Cs2TaSBr5 (I4mm)

The starting structure is a guess, made by putting other elements into another crystal's structure, and relaxing or resizing it with learned potentials.

Method
The geometry is from r2SCAN (our DFT code, 500 eV cutoff) under symmetry constraints. Single-point runs followed with the hybrid HSE06 (VASP). Values from PBEsol (our DFT code) follow a separate relaxation.

Computing times, on virtual CPUs of a shared AMD EPYC server
Method | k-points | One run
r2SCAN (our DFT code) | 5×5×5 | 58 s on 1 CPU
PBEsol (our DFT code) | 5×5×5 | 38 s on 1 CPU
r2SCAN+rVV10 (our DFT code) | 5×5×5 | 31 s on 1 CPU
TASK (VASP) | 5×5×5 | not given
DD-r2SCANH (VASP) | 3×3×3 | not given
HSE06 (VASP) | 3×3×3 | not given
HSE06+BSE (VASP) | 5×5×5 | not given
One run is the wall time to compute the 9-atom cell from scratch, at fixed geometry with those k-points, plus any analysis of its bands, orbitals and charges, which differs between methods. One run of DD-r2SCANH (VASP) leaves out the run for its permittivity. The time of a method with +BSE in its name includes its semilocal bands and screening, but not the run whose gap it borrows.

The formation energy's elemental references include the Br2 molecule and the S8 molecule.

Structure
data_Cs2TaSBr5
_symmetry_space_group_name_H-M 'I4mm'
_symmetry_Int_Tables_number 107
_cell_length_a 7.544
_cell_length_b 7.544
_cell_length_c 11.141
_cell_angle_alpha 90
_cell_angle_beta 90
_cell_angle_gamma 90
loop_
_atom_site_label
_atom_site_fract_x
_atom_site_fract_y
_atom_site_fract_z
S1 0 0 0.0283
Br1 0 0 0.476
Br2 0.2394 0.2394 0.2501
Cs1 0 0.5 0.4991
Ta1 0 0 0.2252

Ta has 5 Br at 2.57 to 2.79 and 1 S at 2.19 Å.

Properties
Property | r2SCAN | HSE06 | PBEsol
Band gap (eV) | 2.14 | 2.90 | 1.72
Formation energy (eV/atom) | −1.682 | n/a | −1.490
Volume per atom (Å³) | 35.23 | n/a | 33.29
Mean static permittivity | 6.4 | n/a | 7.4
Bulk modulus (GPa) | n/a | n/a | 12
Long-wavelength refractive index | 1.84 | n/a | 1.97

In r2SCAN the gap is indirect; the valence edge is mainly Br p; the conduction edge is mainly Ta d. The hybrid DD-r2SCANH in the program VASP disagrees on the band gap, giving 4.16 eV. Excitons were added by the Bethe-Salpeter equation (HSE06+BSE, in VASP), on r2SCAN bands moved rigidly to the gap of HSE06. In tests, such excitons' binding energies lay 10 to 90% above those of published calculations. The ions are held still. In a polar crystal their screening weakens the real binding, at times severalfold if it is well under 1 eV. In HSE06+BSE, the lowest direct exciton's binding energy is 1.50 eV. The binding energy counts from the smallest direct gap, and that exciton is dark or weak.

Stability
At 0 K, r2SCAN finds no imaginary vibration at the zone centre.